Computed properties of BaTiNb2O8 (C2/m)

BaTiNb2O8 was built from BaTiV2O8 (C2/m; itself a constructed crystal) by replacing V by Nb.

The geometry is from HSE06 (our DFT code, 420 eV cutoff) under symmetry constraints. Single-point runs followed with AM05+U (VASP; U = 4.2 eV on Ti d, U = 3.1 eV on V d). Values from r2SCAN (our DFT code) follow a separate relaxation.

Computing times, on virtual CPUs of a shared AMD EPYC server
Method | k-points | One run
HSE06 (our DFT code) | 5×5×3 | 57 s on 2 CPUs
HSE06 (VASP) | 3×3×2 | not given
r2SCAN (our DFT code) | 5×5×3 | 37 s on 1 CPU
AM05+U (VASP) | 5×5×3 | not given
MS0 (VASP) | 5×5×3 | not given
r2SCAN (our DFT code, second run) | 5×5×3 | 24 s on 1 CPU
Hartree-Fock (VASP) | 3×3×2 | not given
One run is the wall time to compute the 12-atom cell from scratch, at fixed geometry with those k-points, plus any analysis of its bands, orbitals and charges, which differs between methods. Semilocal runs correct the energies, forces and stresses of HSE06 (VASP) for a coarse k-mesh, and a single run's time leaves them out.

data_BaTiNb2O8
_symmetry_space_group_name_H-M 'C2/m'
_symmetry_Int_Tables_number 12
_cell_length_a 9.169
_cell_length_b 5.846
_cell_length_c 7.571
_cell_angle_alpha 90
_cell_angle_beta 91.1
_cell_angle_gamma 90
loop_
_atom_site_label
_atom_site_fract_x
_atom_site_fract_y
_atom_site_fract_z
O1 0.2046 0 0.5518
O2 0.702 0 0.0745
O3 0.0266 0.234 0.3167
Ti1 0 0 0.5
Nb1 0.6391 0 0.2941
Ba1 0 0 0

At 0 K, PBEsol in our DFT code finds it unstable, with imaginary vibration at the zone centre (down to 57i cm⁻¹).

Property | Method and value
Band gap (eV) | HSE06 gives 4.58, r2SCAN gives 3.38, AM05+U gives 3.40
Formation energy (eV/atom) | HSE06 gives −2.936, r2SCAN gives −3.055
Volume per atom (Å³) | HSE06 gives 16.91, r2SCAN gives 16.61
Harmonic-mean hole mass (m_e) | r2SCAN gives 2.41

In HSE06 the gap is indirect; the valence edge is mainly O p; the conduction edge is mainly Ti d and Nb d. Hartree-Fock typically makes a semiconductor's gap 5.9 eV too wide. Hartree-Fock in the program VASP disagrees on the band gap, giving 13.40 eV.